Relaxed structures from a DFT study of these cases:
- an O vacancy with added N near the interface of amorphous Al2O3 on amorphous InGaZnO4
- an O vacancy near the interface of amorphous Al2O3 on amorphous InGaZnO4

They can include metastable forms and reference structures, such as a clean host or a free molecule. Learned potentials proposed many of the starting structures, and made any amorphous part.

A periodic cell (Al52Ga20In20O158Zn20), relaxed in r2SCAN:
270
Lattice="11 0 0 0 11 0 0 0 25.6374" pbc="T T T"
O 0.2 9.796 0.203
O 7.597 9.424 0.347
In 2.75 3.98 0.538
O 5.794 7.286 0.619
Zn 3.577 0.467 0.736
O 5.914 3.286 1.039
Ga 5.832 5.404 1.034
In 3.688 7.577 1.072
O 1.44 7.718 1.059
In 9.439 8.864 1.062
In 0.241 6.06 1.344
O 3.969 5.454 1.351
Zn 10.998 2.917 1.478
O 9.226 3.868 1.481
O 0.063 0.986 1.595
O 3.012 2.184 1.627
O 3.284 9.711 1.605
Zn 1.426 9.556 1.831
Zn 6.891 10.277 1.898
O 5.326 0.349 2.132
O 1.054 4.355 2.236
Ga 5.835 2.09 2.41
O 9.707 7.279 2.597
O 8.825 10.284 2.617
O 6.526 5.596 2.837
Ga 10.358 0.222 3.086
O 4.407 7.733 3.123
O 7.389 1.799 3.323
Zn 8.882 2.945 3.308
Zn 8.466 5.853 3.26
Ga 2.918 2.031 3.449
O 0.411 9.664 3.49
In 4.282 9.908 3.51
O 1.175 6.668 3.608
O 4.713 2.672 3.822
O 6.378 9.534 3.886
Zn 5.085 4.736 3.962
Ga 1.406 4.81 4.024
Ga 10.815 7.869 4.003
O 2.897 0.354 4.154
O 9.98 1.485 4.336
O 9.382 4.471 4.325
Zn 2.998 7.082 4.303
In 6.16 7.443 4.295
O 1.695 2.945 4.436
In 7.775 0.073 4.522
O 3.268 5.149 4.587
Zn 1.621 10.136 5.02
O 7.997 6.883 5.086
O 3.047 8.826 5.146
O 6.243 4.157 5.488
Ga 5.587 2.432 5.556
Zn 0.025 2.764 5.594
O 10.743 8.043 5.785
O 0.811 4.858 5.868
O 8.948 10.162 5.928
O 6.579 0.973 5.977
In 8.322 4.902 6.051
O 5.143 6.848 6.088
In 2.709 4.003 6.402
O 4.04 2.286 6.57
In 8.767 8.202 6.745
Zn 0.319 6.448 6.798
O 0.999 10.666 6.781
In 3.942 8.256 6.99
Zn 2.697 0.858 7.091
O 9.644 2.564 7.09
In 9.975 0.429 7.227
O 1.397 2.476 7.175
Zn 5.632 5.412 7.38
O 9.446 6.222 7.446
O 4.217 10.365 7.367
O 1.849 7.541 7.617
O 6.983 8.802 7.788
In 6.361 10.845 7.77
O 7.366 4.448 7.851
Ga 0.908 9.136 7.85
O 3.977 4.492 8.008
O 8.311 0.389 8.545
Ga 4.309 2.703 8.546
O 10.173 8.919 8.471
O 5.974 1.886 8.626
In 7.991 2.576 8.575
In 0.192 3.109 8.774
O 3.246 1.161 9.091
Zn 8.481 5.55 9.068
O 4.197 8.296 9.115
O 10.809 1.033 9.318
O 5.905 6.096 9.299
Ga 3.842 10.192 9.27
O 1.94 9.708 9.354
Zn 2.254 7.558 9.618
O 9.416 3.866 9.665
In 6.308 8.147 9.666
Zn 1.535 0.512 9.966
O 1.652 3.891 10.015
O 5.594 10.436 9.984
Ga 9.981 7.954 10.082
O 8.298 7.119 10.239
O 4.484 3.379 10.399
Ga 4.676 5.253 10.351
O 0.464 6.941 10.394
In 9.25 0.233 10.534
Zn 5.919 1.435 10.578
O 7.844 1.81 10.722
O 3.166 6.34 10.799
Ga 2.814 2.972 11.202
O 9.743 9.372 11.296
O 2.055 1.355 11.594
In 1.189 5.33 11.598
In 9.122 3.104 11.704
O 3.388 9.308 11.801
O 5.389 5.885 12.042
Zn 7.46 6.387 11.978
Ga 4.205 7.472 11.984
O 5.9 8.423 12.011
Zn 5.056 10.306 12.22
O 5.095 1.228 12.29
O 10.968 3.634 12.283
O 10.024 1.017 12.493
O 8.084 4.683 12.488
O 2.767 4.15 12.595
Ga 0.842 1.212 12.936
Ga 9.786 8.92 13.085
O 8.289 7.77 13.284
Ga 2.281 9.116 13.277
Zn 4.304 4.854 13.434
O 0.535 8.279 13.393
O 3.222 7.329 13.511
O 0.529 5.613 13.612
Ga 5.905 2.013 13.687
O 7.765 2.205 13.765
Ga 6.663 8.463 13.806
O 1.471 10.733 13.851
O 5.83 3.82 14.047
Al 0.043 3.982 14.072
Al 7.69 4.08 14.092
O 6.275 10.223 14.066
O 0.738 2.337 14.352
O 9.501 10.008 14.544
Al 0.634 6.987 14.608
In 9.303 1.132 14.761
O 9.391 3.801 14.848
O 7.42 5.582 15.085
O 3.07 9.236 15.081
Al 3.601 7.514 15.317
O 5.707 7.617 15.252
O 5.323 1.456 15.389
O 4.079 5.699 15.37
O 10.188 7.274 15.56
Al 1.885 10.429 15.595
O 1.93 6.78 15.744
Al 6.197 10.944 15.671
O 3.036 3.393 15.799
Al 5.778 5.729 15.85
O 0.649 4.25 15.933
Al 8.64 6.52 16.005
Al 9.8 9.012 15.993
Al 1.376 2.496 16.058
Al 2.389 5.041 16.065
O 7.838 0.353 16.227
O 2.221 0.973 16.271
O 8.177 8.274 16.343
Al 4.585 2.777 16.379
O 0.423 9.668 16.374
O 10.501 1.9 16.558
Al 9.813 3.63 16.653
O 5.712 4.128 16.797
O 5.533 9.767 16.803
Al 6.517 8.244 16.953
O 8.954 5.213 17.184
O 8.082 2.868 17.273
O 3.907 7.682 17.279
O 6.632 6.412 17.391
Al 7.273 4.392 17.596
O 2.693 10.131 17.71
Al 7.9 1.193 17.784
Al 4.18 9.328 17.838
O 4.286 1.908 17.875
O 2.32 5.239 17.852
O 1.56 2.596 18.006
Al 2.613 1.038 18.098
Al 0.925 9.576 18.091
Al 2.671 6.892 18.296
O 10.407 3.643 18.442
Al 10.873 1.814 18.568
O 1.254 7.887 18.567
O 6.513 0.542 18.682
O 6.773 8.516 18.733
O 10.155 9.146 18.65
O 0.876 0.245 18.754
O 9.294 0.872 18.807
Al 1.189 4.223 18.807
Al 7.221 6.803 19.149
O 7.457 4.783 19.316
Al 9.406 4.967 19.336
Al 5.113 1.528 19.413
O 8.973 6.784 19.385
Al 10.639 7.513 19.434
O 0.176 5.697 19.608
O 4.561 9.389 19.615
Al 9.425 10.36 19.734
O 3.341 0.927 19.868
O 3.491 6.733 19.855
Al 6.418 9.957 19.888
O 0.544 2 20.343
O 5.952 2.871 20.36
O 2.058 4.107 20.389
O 5.974 6.438 20.36
Al 1.051 0.285 20.616
Al 4.821 7.783 20.693
O 8.007 10.03 20.653
Al 6.134 4.679 20.774
O 2.107 9.811 20.779
O 5.595 0.413 20.904
O 9.656 4.206 20.909
Al 3.785 10.525 20.924
Al 2.977 5.494 21.009
O 10.485 10.63 21.044
O 10.996 7.949 21.107
Al 1.451 2.845 21.544
Al 0.093 5.382 21.514
O 6.087 8.828 21.466
O 4.409 4.636 21.617
Al 6.528 1.777 21.695
Al 1.731 8.244 21.678
O 1.701 6.333 21.888
O 3.583 8.161 21.976
O 8.182 2.179 22.281
O 7.162 4.824 22.288
Al 7.587 9.266 22.336
Al 8.766 4.009 22.38
O 1.109 0.648 22.459
O 9.807 6.059 22.521
O 2.844 2.453 22.601
O 0.611 3.956 22.598
O 3.871 10.87 22.72
Al 10.198 7.715 22.781
Al 10.677 10.431 22.783
Al 4.228 3.475 22.939
O 9.282 9.213 22.876
O 5.629 2.407 23.073
O 0.863 8.968 23.194
O 7.072 10.897 23.22
Al 2.558 0.848 23.383
Al 6.724 6 23.582
O 5.05 6.386 23.586
Al 4.19 7.864 23.596
O 7.423 7.655 23.659
Al 8.329 1.146 23.759
Al 5.329 10.789 23.753
O 9.957 0.495 24.116
O 9.391 3.903 24.081
Al 0.168 3.93 24.283
O 5.26 9.136 24.305
O 10.718 7.454 24.559
O 4.199 3.601 24.689
O 2.888 7.984 24.723
O 2.071 0.407 24.988
O 7.517 2.101 25.025
Al 5.67 2.499 24.996
Al 1.197 8.443 24.959
O 4.981 0.867 25.074
Al 6.604 8.303 25.095
O 0.476 2.493 25.228
O 7.021 5.091 25.159
O 1.113 5.033 25.281
Al 0.335 0.689 25.434
Ga 8.26 3.744 25.564
O 9.819 7.002 25.61
